Relaxed point defects in Al2BiP (I-42d)

Each is one defect in a periodic cell, named by the atoms that it adds and removes. Nearby atoms may have rearranged, and its site needn't be the most stable one. Unless it was free, the lattice is the bulk crystal's, which may come from another functional.

One interstitial H atom (Al24Bi12HP12, charge +1), loosely relaxed in r2SCAN+rVV10:
49
Lattice="2.9507 -8.8521 -5.8252 2.9507 8.8521 -5.8252 8.8521 -2.9507 5.8252" pbc="T T T"
P 8.847 -0.061 -8.754
Bi 5.901 -2.986 -8.746
Bi 6.192 2.756 -8.465
Al 4.44 -4.767 -7.302
Al 7.38 -1.245 -7.282
Al 4.386 1.089 -7.201
P 11.746 -0.038 -5.893
Bi 8.812 2.921 -5.856
P 5.923 -5.93 -5.842
Bi 2.99 -3.013 -5.814
Bi 8.863 -2.989 -5.827
Bi 14.711 -2.946 -5.834
P 5.911 -0.07 -5.806
Bi 2.96 2.945 -5.841
P 5.862 5.92 -5.83
Al 4.78 -7.471 -4.446
Al 7.103 -4.46 -4.37
Al 12.992 -4.462 -4.367
Al 10.612 -1.503 -4.377
Al 7.073 1.439 -4.359
Al 4.721 4.405 -4.371
Al 4.714 -1.504 -4.338
H 13.544 0.254 -3.687
Bi 8.866 -5.93 -2.924
P 5.944 -2.954 -2.92
P 11.809 -2.98 -2.919
Bi 2.955 -0.005 -2.922
Bi 8.869 -0.01 -2.931
P 5.905 2.931 -2.923
Bi 8.841 5.867 -2.923
Al 10.316 -10.049 -1.5
Al 7.347 -7.68 -1.512
Al 10.345 -4.188 -1.452
Al 7.412 -1.761 -1.459
Al 1.454 -1.735 -1.475
Al 4.446 1.737 -1.466
Al 10.325 1.744 -1.474
Al 7.382 4.105 -1.456
Al 4.473 -3.998 -1.408
P 8.872 -2.982 -0.021
Bi 5.912 -0.025 -0.008
P 8.862 2.922 -0.011
Al 9.898 -7.303 1.317
Al 7.652 -4.418 1.432
Al 4.153 -1.501 1.448
Al 10.05 -1.497 1.435
Al 7.676 1.45 1.442
P 8.836 -5.904 2.894
P 8.859 -0.029 2.887

One interstitial H atom (Al24Bi12HP12, charge -1), loosely relaxed in r2SCAN+rVV10:
49
Lattice="2.9507 -8.8521 -5.8252 2.9507 8.8521 -5.8252 8.8521 -2.9507 5.8252" pbc="T T T"
Bi 5.898 -2.969 -8.757
P 8.813 -0.022 -8.74
Bi 5.863 2.948 -8.726
Al 4.423 -4.725 -7.291
Al 7.358 -1.228 -7.259
Al 4.44 1.146 -7.244
P 5.893 -5.916 -5.826
Bi 2.965 -2.965 -5.835
Bi 8.865 -2.949 -5.793
P 5.906 -0.04 -5.782
P 11.756 -0.026 -5.843
Bi 2.954 2.826 -5.76
Bi 8.787 2.923 -5.839
P 5.897 5.836 -5.796
Al 4.691 -7.363 -4.353
Al 7.078 -4.431 -4.371
Al 12.965 -4.397 -4.344
Al 4.66 -1.458 -4.307
Al 10.571 -1.432 -4.292
Al 7.111 1.414 -4.293
Al 4.719 4.349 -4.35
Bi 8.83 -5.925 -2.907
P 5.901 -2.953 -2.91
P 11.781 -2.947 -2.88
P 5.889 2.901 -2.866
Bi 8.834 5.866 -2.916
Bi 2.829 -0.159 -2.742
Bi 8.951 0.122 -2.75
Al 10.282 -10.035 -1.479
Al 7.331 -7.674 -1.453
Al 4.408 -4.14 -1.467
Al 7.401 -1.731 -1.488
Al 4.375 1.696 -1.466
Al 10.312 -4.161 -1.444
Al 7.363 4.116 -1.427
Al 1.168 -2.017 -1.226
Al 10.63 1.977 -1.213
H 11.788 2.926 -0.321
Bi 11.75 -11.734 0.015
P 8.828 -2.966 -0.014
Bi 5.882 -0.028 0.01
P 8.838 2.962 0.038
Al 10.035 -7.41 1.391
Al 7.619 -4.444 1.393
Al 10.038 -1.58 1.531
Al 4.111 -1.507 1.466
Al 7.654 1.458 1.454
P 8.842 -5.92 2.758
P 8.84 -0.021 2.904

One interstitial H atom (Al24Bi12HP12, atomic moments summing to 0.6 μB), loosely relaxed in r2SCAN+rVV10:
49
Lattice="2.9507 -8.8521 -5.8252 2.9507 8.8521 -5.8252 8.8521 -2.9507 5.8252" pbc="T T T"
Bi 5.904 -2.962 -8.761
P 8.818 -0.029 -8.725
Bi 5.845 2.933 -8.715
Al 4.424 -4.719 -7.296
Al 7.359 -1.229 -7.239
Al 4.45 1.107 -7.232
P 5.884 -5.892 -5.814
Bi 2.959 -2.959 -5.841
Bi 8.874 -2.946 -5.788
P 11.765 -0.037 -5.847
Bi 8.795 2.905 -5.836
P 5.914 5.841 -5.806
P 5.9 -0.05 -5.74
Bi 2.977 2.802 -5.737
Al 7.082 -4.413 -4.37
Al 12.977 -4.414 -4.362
Al 4.727 -7.357 -4.33
Al 4.651 -1.495 -4.293
Al 10.594 -1.446 -4.302
Al 7.12 1.423 -4.279
Al 4.738 4.365 -4.345
Bi 8.82 -5.913 -2.908
P 5.899 -2.956 -2.898
P 11.802 -2.955 -2.893
P 5.893 2.904 -2.861
Bi 8.84 5.862 -2.927
Bi 2.797 -0.071 -2.783
Bi 8.968 0.094 -2.757
Al 10.28 -10.036 -1.497
Al 7.345 -7.681 -1.453
Al 4.424 -4.162 -1.464
Al 10.314 -4.159 -1.46
Al 7.39 -1.728 -1.485
Al 4.378 1.728 -1.444
Al 7.363 4.13 -1.431
Al 1.153 -2.073 -1.216
Al 10.593 1.956 -1.236
H 11.786 2.907 -0.296
Bi 11.785 -11.704 0.019
P 8.818 -2.974 -0.031
Bi 5.874 -0.02 0.002
P 8.834 2.966 0.024
Al 10.037 -7.42 1.383
Al 7.617 -4.449 1.39
Al 7.629 1.481 1.446
Al 4.118 -1.497 1.469
Al 9.95 -1.549 1.504
P 8.84 -5.934 2.753
P 8.821 0.013 2.898

One interstitial Na atom (Al24Bi12NaP12, charge +1), relaxed in r2SCAN+rVV10:
49
Lattice="2.9507 -8.8521 -5.8252 2.9507 8.8521 -5.8252 8.8521 -2.9507 5.8252" pbc="T T T"
Bi 5.942 -2.936 -8.722
Al 4.458 -4.679 -7.264
Al 7.421 -1.181 -7.274
Al 4.479 1.187 -7.294
Bi 2.98 -8.834 -5.808
P 5.916 -5.885 -5.813
Bi 8.896 -2.953 -5.828
Bi 2.976 -2.918 -5.828
P 5.945 0.011 -5.831
Bi 3.05 2.944 -5.796
Al 4.746 -7.364 -4.351
Al 7.105 -4.398 -4.383
Al 13.029 -4.43 -4.358
Al 4.753 -1.459 -4.394
Al 10.683 -1.492 -4.395
Al 7.092 1.518 -4.379
Al 4.768 4.451 -4.329
Bi 8.895 0.017 -3.02
P 5.931 -8.838 -2.9
Bi 2.983 -5.887 -2.912
P 5.889 -2.956 -2.936
P 11.84 -2.945 -2.913
P 5.94 2.963 -2.888
Bi 8.78 -5.79 -2.771
Bi 3.093 -0.052 -2.782
Al 10.377 -10.02 -1.453
Al 7.335 -1.768 -1.513
Al 10.446 1.825 -1.526
Al 7.372 -7.673 -1.403
Al 4.443 -4.138 -1.446
Al 10.374 -4.066 -1.41
Al 1.506 -1.759 -1.395
Al 4.483 1.82 -1.404
Al 7.431 4.134 -1.436
Na 8.894 0.037 -0.065
P 8.899 -8.84 -0.001
Bi 5.929 -5.867 0.024
P 2.992 -2.952 0.024
P 8.898 -2.868 0.029
P 8.886 2.925 0.022
Bi 5.897 0.048 0.076
Al 10.091 -7.362 1.451
Al 7.698 -4.367 1.454
Al 4.16 -1.483 1.497
Al 10.215 -1.572 1.644
Al 7.577 1.645 1.653
P 8.937 -5.837 2.878
Bi 5.941 -2.937 2.942
P 8.895 0.031 2.917

One interstitial O atom (Al24Bi12OP12, charge -2), loosely relaxed in r2SCAN+rVV10:
49
Lattice="2.9507 -8.8521 -5.8252 2.9507 8.8521 -5.8252 8.8521 -2.9507 5.8252" pbc="T T T"
Bi 5.964 -3.017 -8.666
P 8.828 -0.006 -8.71
Bi 5.861 2.974 -8.674
Al 4.426 -4.731 -7.263
Al 4.395 1.078 -7.305
Al 7.374 -1.214 -7.229
Bi 2.988 -8.574 -5.787
P 5.938 -5.884 -5.808
Bi 2.974 -2.952 -5.828
Bi 8.892 -2.916 -5.774
P 5.898 -0.03 -5.798
P 11.752 -0.009 -5.829
Bi 8.756 2.966 -5.808
P 5.833 5.877 -5.773
Al 13.332 -4.746 -4.772
Al 7.107 -4.401 -4.354
Al 4.756 -7.268 -4.281
Al 10.695 -1.525 -4.274
Al 4.671 -1.437 -4.297
Al 7.127 1.381 -4.298
Al 4.699 4.316 -4.348
P 11.954 -3.124 -3.037
P 5.894 -2.948 -2.894
P 5.886 2.859 -2.892
Bi 8.862 5.865 -2.883
Bi 8.813 -5.904 -2.845
Bi 8.99 0.053 -2.795
Bi 2.81 -0.177 -2.73
Al 10.291 -9.981 -1.473
Al 10.409 -4.116 -1.51
Al 7.416 -1.742 -1.48
Al 4.372 1.681 -1.468
Al 7.306 -7.645 -1.398
Al 4.367 -4.084 -1.432
Al 7.293 4.122 -1.45
Al 10.492 1.993 -1.223
Al 1.023 -1.979 -1.138
O 11.44 3.187 -0.208
P 8.874 -2.977 -0.035
Bi 5.852 -0.069 0.017
Bi 11.792 -0.12 -0.012
P 8.62 2.867 0.005
Al 10.053 -7.398 1.394
Al 7.653 -4.443 1.394
Al 10.068 -1.564 1.512
Al 4.098 -1.525 1.497
Al 7.554 1.43 1.502
P 8.827 -5.95 2.756
P 8.851 -0.002 2.89

One interstitial O atom (Al24Bi12OP12), loosely relaxed in r2SCAN+rVV10:
49
Lattice="2.9507 -8.8521 -5.8252 2.9507 8.8521 -5.8252 8.8521 -2.9507 5.8252" pbc="T T T"
Bi 5.897 -2.9 -8.755
P 8.763 0.083 -8.701
Al 4.453 -4.714 -7.314
Al 7.361 -1.192 -7.259
Al 4.431 1.203 -7.278
Bi 8.912 -2.952 -5.873
P 5.798 5.875 -5.924
P 5.934 -5.852 -5.806
Bi 3.048 -2.957 -5.789
P 5.887 -0.007 -5.831
Al 4.583 4.465 -4.493
Al 4.68 -7.297 -4.387
Al 13.031 -4.325 -4.372
Al 10.582 -1.436 -4.353
Al 7.05 1.495 -4.403
Al 7.115 -4.367 -4.343
Al 4.734 -1.423 -4.298
P 5.825 3.044 -3.117
Bi 2.92 -5.855 -2.904
Bi 8.866 -5.857 -2.883
P 5.934 -2.922 -2.881
P 11.801 -2.907 -2.92
Bi 8.757 0.023 -2.867
Bi 3.129 0.11 -2.723
Al 10.371 -9.871 -1.513
Al 7.386 -7.619 -1.455
Al 4.442 -4.123 -1.468
Al 1.458 -1.668 -1.509
Al 10.343 1.772 -1.501
Al 10.437 -4.179 -1.428
Al 7.491 -1.911 -1.378
Al 4.667 1.97 -1.294
Al 7.015 3.616 -1.163
O 6.21 2.149 -0.366
Bi 11.792 -11.705 -0.059
P 8.836 -8.81 0.012
Bi 5.895 -5.879 0.006
Bi 11.734 -0.033 -0.046
P 9.001 3.038 -0.038
P 9.025 -3.003 0.078
Bi 6.021 -0.681 0.518
Al 7.357 1.644 1.078
Al 10.043 -7.319 1.438
Al 7.66 -4.394 1.443
Al 3.747 -1.562 1.529
Al 10.086 -1.417 1.595
Bi 5.903 -2.779 2.841
P 8.823 0.181 2.826
P 8.847 -5.856 2.889

One interstitial O atom (Al24Bi12OP12, charge -1, atomic moments summing to 0.6 μB), loosely relaxed in r2SCAN+rVV10:
49
Lattice="2.9507 -8.8521 -5.8252 2.9507 8.8521 -5.8252 8.8521 -2.9507 5.8252" pbc="T T T"
Bi 5.919 -2.937 -8.722
P 8.81 0.024 -8.72
Al 4.416 -4.759 -7.339
Al 4.42 1.2 -7.273
Al 7.376 -1.188 -7.248
P 5.815 5.872 -5.883
P 5.939 -5.878 -5.832
Bi 3.026 -2.959 -5.818
Bi 8.881 -2.925 -5.825
P 5.883 -0.005 -5.833
Al 4.6 4.427 -4.475
Al 4.73 -7.332 -4.389
Al 7.055 1.498 -4.407
Al 7.084 -4.383 -4.348
Al 13.077 -4.343 -4.335
Al 4.692 -1.416 -4.311
Al 10.586 -1.434 -4.341
P 5.837 3.009 -3.095
Bi 2.941 -5.891 -2.915
Bi 8.841 -5.865 -2.873
P 5.892 -2.93 -2.904
P 11.797 -2.924 -2.91
Bi 8.781 0.038 -2.875
Bi 3.091 0.148 -2.751
Bi 8.769 5.842 -2.784
Al 10.314 -9.96 -1.531
Al 4.42 -4.13 -1.459
Al 1.487 -1.679 -1.507
Al 10.372 1.781 -1.496
Al 7.377 -7.644 -1.449
Al 10.38 -4.165 -1.425
Al 7.427 -1.862 -1.417
Al 4.792 1.93 -1.2
Al 7.155 3.798 -1.24
O 6.289 2.468 -0.317
Bi 11.811 -11.718 -0.042
P 8.843 -8.834 0.009
Bi 5.898 -5.887 0
Bi 11.725 -0.043 -0.034
P 9.074 3.039 -0.009
P 8.935 -2.982 0.058
Bi 5.864 -0.434 0.218
Al 7.354 1.72 1.041
Al 10.06 -7.344 1.428
Al 7.627 -4.387 1.483
Al 3.931 -1.65 1.586
Al 10.018 -1.429 1.564
P 8.743 0.141 2.807
P 8.877 -5.87 2.877

One interstitial Li atom (Al64Bi32LiP32, charge +1), relaxed in r2SCAN+rVV10:
129
Lattice="0 -11.8027 -11.6503 -11.8027 0 -11.6503 11.8027 0 -11.6503" pbc="T T T"
Al -1.466 -10.602 -30.58
P -0.003 -11.795 -29.112
P -0.002 -5.907 -29.126
Al -4.721 -10.323 -27.671
Al 1.205 -10.323 -27.673
Al -1.183 -7.392 -27.683
P 0 -8.865 -26.218
Al -1.479 -10.056 -24.765
Al 4.442 -10.057 -24.763
Al -7.392 -10.045 -24.759
Al -4.421 -7.678 -24.767
Al 1.568 -7.735 -24.834
Al -1.493 -4.156 -24.811
Bi 0.065 -5.966 -23.401
P -8.863 -8.862 -23.295
P -2.955 -8.867 -23.307
P 2.974 -8.871 -23.292
P 8.85 -8.853 -23.291
P -2.951 -2.969 -23.269
P 2.939 -2.955 -23.288
Al -4.142 -10.347 -21.853
Al 1.757 -10.34 -21.854
Al -1.748 -7.409 -21.869
Al -10.046 -10.336 -21.84
Al 7.662 -10.328 -21.842
Al -7.685 -7.382 -21.842
Al 4.145 -7.369 -21.846
Al -4.285 -4.433 -21.847
Li -1.492 -4.424 -21.848
Al 1.754 -4.438 -21.845
Al -1.75 -1.435 -21.825
P -8.83 -11.79 -20.386
P 2.94 -11.798 -20.384
P 8.848 -11.792 -20.371
Bi 0.005 -8.855 -20.389
Bi 5.896 -8.854 -20.388
Bi -5.89 -8.842 -20.408
P -2.947 -5.883 -20.416
P 2.942 -5.905 -20.388
P 8.85 -5.905 -20.384
Bi 0.062 -2.895 -20.299
Al -7.345 -10.601 -18.933
Al -1.473 -10.62 -18.939
Al 4.424 -10.615 -18.933
Al -10.335 -7.093 -18.935
Al -4.428 -7.094 -18.933
Al 1.47 -7.09 -18.929
Al 7.368 -7.089 -18.935
Al -7.39 -4.723 -18.92
Al -1.48 -4.7 -18.876
Al 4.434 -4.716 -18.944
Al -4.436 -1.177 -18.926
Al 1.553 -1.124 -18.858
Bi -8.844 -8.851 -17.487
Bi 2.943 -8.856 -17.477
Bi 8.844 -8.854 -17.478
Bi -2.942 -8.849 -17.483
P -5.894 -5.898 -17.477
P 0.001 -5.908 -17.462
P 5.894 -5.905 -17.475
Bi 2.969 -2.964 -17.458
Bi -2.969 -2.937 -17.458
Al -4.705 -10.323 -16.023
Al 1.178 -10.324 -16.02
Al -7.071 -7.395 -16.032
Al -1.19 -7.386 -16.009
Al 4.708 -7.385 -16.025
Al -10.622 -4.426 -16.029
Al -4.723 -4.424 -16.006
Al 1.181 -4.419 -16.013
Al 7.083 -4.419 -16.034
Al -7.095 -1.486 -16.017
Al -1.186 -1.479 -16.011
Al 4.731 -1.477 -16.013
P -5.89 -8.857 -14.559
P -0.004 -8.858 -14.552
P 5.892 -8.855 -14.56
Bi -8.833 -5.896 -14.593
Bi -2.952 -5.9 -14.564
Bi 2.941 -5.908 -14.572
Bi 8.837 -5.92 -14.591
P -5.911 -2.953 -14.55
P -0.003 -2.95 -14.555
P 5.91 -2.958 -14.554
Bi -2.96 -0.004 -14.57
Bi 2.958 -0.007 -14.566
Al -1.486 -10.04 -13.101
Al -4.416 -7.665 -13.107
Al 1.476 -7.667 -13.105
Al -7.386 -4.143 -13.096
Al -1.485 -4.138 -13.105
Al 4.399 -4.132 -13.124
Al -10.319 -1.769 -13.112
Al -4.422 -1.768 -13.106
Al 1.48 -1.763 -13.109
Al 7.388 -1.759 -13.114
Bi -5.898 -5.904 -11.654
Bi -0.004 -5.901 -11.656
Bi 5.854 -5.931 -11.694
Bi -5.909 -0.005 -11.66
Bi -0.004 -0.006 -11.656
P -2.954 -2.952 -11.643
P 2.944 -2.953 -11.646
Bi 5.912 -0.012 -11.645
Al -1.764 -7.369 -10.196
Al -4.137 -4.436 -10.195
Al 1.756 -4.434 -10.197
Al -7.66 -1.477 -10.194
Al -1.765 -1.474 -10.195
Al 4.117 -1.46 -10.203
Bi -0.003 -8.851 -8.745
P 2.944 -5.903 -8.734
Bi -5.899 -2.954 -8.744
Bi -0.004 -2.955 -8.743
Bi 5.854 -2.923 -8.707
P -2.952 -0.003 -8.737
Al -1.47 -4.719 -7.287
Al -4.43 -1.192 -7.285
Al 1.461 -1.19 -7.286
Bi -2.951 -2.956 -5.835
Bi 2.941 -2.949 -5.826
P -5.891 -0.001 -5.82
P -0.005 -0.001 -5.824
P 5.89 -0.001 -5.817
Al -1.189 -1.487 -4.381
P 0.001 -2.953 -2.914
Bi -2.941 -0.005 -2.919
Bi 2.942 -0.002 -2.92
Bi 0.006 -0.004 -0.011

One interstitial Zn atom (Al64Bi32P32Zn, charge +2), relaxed in r2SCAN+rVV10:
129
Lattice="0 -11.8027 -11.6503 -11.8027 0 -11.6503 11.8027 0 -11.6503" pbc="T T T"
Al -1.454 -10.594 -30.582
P -0.005 -11.794 -29.107
Bi -2.948 -8.853 -29.125
Al -4.712 -10.325 -27.676
Al 1.219 -10.326 -27.675
Al -1.17 -7.387 -27.69
P -5.899 -8.856 -26.216
P 0 -8.873 -26.224
Al 1.612 -7.801 -24.871
Al -1.473 -10.07 -24.77
Al 4.453 -10.067 -24.771
Al -7.381 -10.043 -24.763
Al -4.409 -7.681 -24.777
Al -1.484 -4.122 -24.85
Bi 0.122 -5.913 -23.433
Bi -5.888 -11.797 -23.318
P -8.852 -8.865 -23.296
P -2.935 -8.857 -23.32
P 2.988 -8.883 -23.285
P 8.865 -8.86 -23.29
P -2.944 -2.949 -23.274
Al 1.765 -10.355 -21.858
Al -4.121 -10.341 -21.859
Al -1.726 -7.417 -21.876
Al 4.175 -7.379 -21.851
Al -4.322 -4.436 -21.851
Al 1.844 -4.439 -21.852
Al -10.035 -10.333 -21.839
Al 7.685 -10.336 -21.841
Al -7.682 -7.382 -21.844
Zn -1.532 -4.44 -21.836
Al -1.724 -1.426 -21.826
P -8.823 -11.793 -20.387
Bi 5.917 -8.866 -20.388
Bi -5.885 -8.847 -20.421
Bi 0.031 -8.845 -20.397
P -8.85 -5.905 -20.388
P -2.952 -5.91 -20.412
P 2.979 -5.921 -20.384
P -2.934 0 -20.365
Bi 0.113 -2.949 -20.282
Al -1.464 -10.612 -18.956
Al 4.466 -4.72 -18.951
Al -7.334 -10.6 -18.933
Al 4.436 -10.622 -18.938
Al -10.324 -7.094 -18.938
Al -4.466 -7.118 -18.896
Al 1.495 -7.092 -18.927
Al 7.383 -7.09 -18.938
Al -7.391 -4.731 -18.919
Al -4.423 -1.177 -18.925
Al -1.474 -4.736 -18.848
Al 1.592 -1.078 -18.815
P 0.006 -11.791 -17.49
Bi -8.837 -8.853 -17.49
Bi -2.928 -8.854 -17.483
Bi 2.96 -8.861 -17.479
P -11.795 -5.908 -17.482
P -5.91 -5.897 -17.454
P 0.019 -5.931 -17.452
P 5.914 -5.906 -17.473
Bi 2.964 -2.984 -17.472
Bi -2.958 -2.944 -17.467
P -5.901 -0.005 -17.47
Al -4.699 -10.325 -16.025
Al 1.189 -10.324 -16.026
Al -7.077 -7.409 -16.017
Al -1.179 -7.401 -15.998
Al 4.721 -7.385 -16.029
Al -10.618 -4.423 -16.044
Al -4.708 -4.432 -16.004
Al 1.183 -4.427 -16.005
Al 7.101 -4.415 -16.041
Al -7.081 -1.491 -16.02
Al -1.176 -1.492 -16.007
Al 4.728 -1.471 -16.031
P -5.878 -8.862 -14.555
Bi -8.847 -5.887 -14.579
Bi -2.939 -5.907 -14.566
Bi 2.95 -5.916 -14.576
Bi 8.853 -5.918 -14.588
P -5.895 -2.957 -14.557
P 0.007 -2.956 -14.552
P 5.897 -2.964 -14.576
Bi -2.954 -0.011 -14.579
Bi 2.964 -0.014 -14.567
P 0.007 -8.872 -14.544
Al 7.356 -1.743 -13.152
Al -1.476 -10.051 -13.093
Al -4.398 -7.673 -13.109
Al 1.486 -7.672 -13.105
Al -7.36 -4.146 -13.097
Al -1.478 -4.143 -13.104
Al 4.396 -4.132 -13.133
Al -10.292 -1.769 -13.127
Al -4.411 -1.773 -13.107
Al 1.49 -1.769 -13.109
Bi -5.881 -5.91 -11.66
Bi 0.007 -5.905 -11.661
Bi 5.854 -5.94 -11.715
Bi -11.768 -0.016 -11.664
Bi 0.003 -0.013 -11.66
P -2.944 -2.955 -11.645
P 2.951 -2.958 -11.647
P -8.827 -2.938 -11.649
Bi 5.92 -0.017 -11.634
Al -1.753 -7.369 -10.2
Al -4.123 -4.439 -10.197
Al 1.762 -4.439 -10.2
Al -7.631 -1.466 -10.195
Al -1.757 -1.479 -10.197
Al 4.117 -1.466 -10.206
Bi 0.009 -8.85 -8.749
P -2.941 -5.908 -8.736
Bi 0.006 -2.957 -8.747
Bi -5.881 -2.95 -8.746
Bi 5.854 -2.918 -8.695
P -2.94 0 -8.744
P 2.949 -0.002 -8.734
Al -1.461 -4.72 -7.293
Al -4.414 -1.187 -7.288
Al 1.468 -1.194 -7.29
Bi -2.938 -2.954 -5.842
Bi 2.953 -2.948 -5.829
P -5.881 0 -5.825
Al -1.179 -1.476 -4.403
P 0.02 -2.932 -2.936
Bi -2.927 -0.009 -2.924
Bi 2.958 0 -2.931

One interstitial Zn atom (Al64Bi32P32Zn), relaxed in r2SCAN+rVV10:
129
Lattice="0 -11.8027 -11.6503 -11.8027 0 -11.6503 11.8027 0 -11.6503" pbc="T T T"
P -2.933 -11.794 -32.04
Al -1.458 -10.612 -30.577
P -5.899 -11.798 -29.101
Bi 2.949 -8.859 -29.129
P -0.001 -5.906 -29.113
Al -4.707 -10.314 -27.662
Al 1.196 -10.329 -27.662
Al -1.195 -7.384 -27.663
P -5.897 -8.854 -26.203
P 0.001 -8.856 -26.209
P 5.901 -8.852 -26.206
Bi 2.944 -5.903 -26.214
P -0.01 -2.953 -26.197
Al -1.465 -10.052 -24.754
Al -7.38 -10.038 -24.751
Al 4.382 -10.001 -24.774
Al -4.38 -7.706 -24.77
Al 1.467 -7.657 -24.756
Al -1.489 -4.144 -24.75
Bi 5.912 -11.708 -23.311
P -8.86 -8.869 -23.289
P -2.926 -8.87 -23.284
P 2.929 -8.838 -23.286
Bi -5.909 -6.002 -23.305
Bi -0.012 -5.903 -23.296
P -2.947 -2.964 -23.276
P 2.946 -2.955 -23.285
Al -10.044 -10.348 -21.845
Al -4.133 -10.342 -21.842
Al 1.754 -10.321 -21.833
Al 7.685 -10.292 -21.823
Al -7.682 -7.419 -21.817
Al -1.75 -7.386 -21.831
Al 4.137 -7.366 -21.843
Al -4.102 -4.507 -21.8
Al 1.758 -4.439 -21.838
Al -1.758 -1.482 -21.847
Bi -5.894 -8.865 -20.378
Bi 0.002 -8.854 -20.365
Bi 5.897 -8.845 -20.383
P 2.95 -5.904 -20.377
Bi -0.008 -2.958 -20.388
P 2.949 -0.005 -20.377
P 2.933 -11.764 -20.335
P -2.927 -5.943 -20.331
Bi -5.902 -2.954 -20.221
Al -7.369 -10.619 -18.93
Al -1.47 -10.618 -18.916
Al 4.437 -10.59 -18.9
Al -10.344 -7.1 -18.927
Al -4.433 -7.116 -18.898
Al 1.475 -7.088 -18.916
Al 7.373 -7.09 -18.933
Al -7.43 -4.772 -18.879
Al -1.452 -4.719 -18.907
Al 4.433 -4.713 -18.93
Al 1.462 -1.194 -18.933
Al -4.373 -1.134 -18.881
P -5.89 -11.793 -17.48
Bi 8.855 -8.852 -17.48
P 5.897 -5.915 -17.479
Bi -2.942 -2.956 -17.457
Bi 2.93 -2.961 -17.488
Bi -8.861 -2.946 -17.458
P 0.003 -0.003 -17.463
Bi -2.946 -8.864 -17.448
Bi 2.953 -8.84 -17.449
P -5.903 -5.91 -17.45
P 0.011 -5.904 -17.448
Al 7.096 -4.418 -16.077
Al 4.715 -1.488 -16.078
Al -4.709 -10.336 -16.001
Al 1.185 -10.319 -16.007
Al -7.095 -7.395 -16.013
Al -1.178 -7.387 -16.006
Al 4.715 -7.369 -15.998
Al -10.629 -4.421 -16.008
Al -4.714 -4.422 -16.001
Al 1.204 -4.433 -15.995
Al -7.087 -1.482 -16.001
Al -1.171 -1.485 -16.008
P 5.906 -2.952 -14.662
Bi -2.943 -5.902 -14.556
Bi 8.836 -5.895 -14.572
Bi -8.858 -0.003 -14.554
Bi -2.944 -0.003 -14.563
Bi 2.969 -0.015 -14.575
P 0.004 -8.852 -14.545
Bi 2.972 -5.888 -14.52
P -5.9 -2.952 -14.541
P 0.013 -2.953 -14.546
Bi 8.839 -0.011 -14.526
Al -1.482 -10.034 -13.108
Al -4.42 -7.669 -13.103
Al 1.491 -7.67 -13.107
Al -7.39 -4.144 -13.099
Al -1.471 -4.136 -13.097
Al 4.496 -4.089 -13.105
Al -10.329 -1.769 -13.097
Al -4.411 -1.761 -13.098
Al 1.492 -1.762 -13.1
Al 7.32 -1.81 -13.113
Bi -5.898 -5.903 -11.651
Bi 0.012 -5.902 -11.651
Bi 11.794 -0.003 -11.651
P -2.939 -8.839 -11.641
P -2.943 -2.95 -11.635
P 2.947 -2.941 -11.627
Bi -5.901 -0.001 -11.649
Bi 0.015 -0.002 -11.646
Zn 5.914 -2.952 -11.344
Al -1.754 -7.362 -10.196
Al -4.135 -4.433 -10.19
Al 1.762 -4.424 -10.197
Al -7.664 -1.472 -10.189
Al -1.753 -1.467 -10.189
Al 4.107 -1.401 -10.156
Bi 0 -8.857 -8.748
P -2.944 -5.9 -8.729
P 2.935 -5.915 -8.737
Bi -5.899 -2.953 -8.738
Bi 0.011 -2.949 -8.738
P -2.943 -0.001 -8.727
Al -1.457 -4.714 -7.284
Al -4.426 -1.192 -7.281
Al 1.456 -1.184 -7.261
Bi -2.924 -2.944 -5.839
P -0.005 0.001 -5.799
Al -1.198 -1.471 -4.348
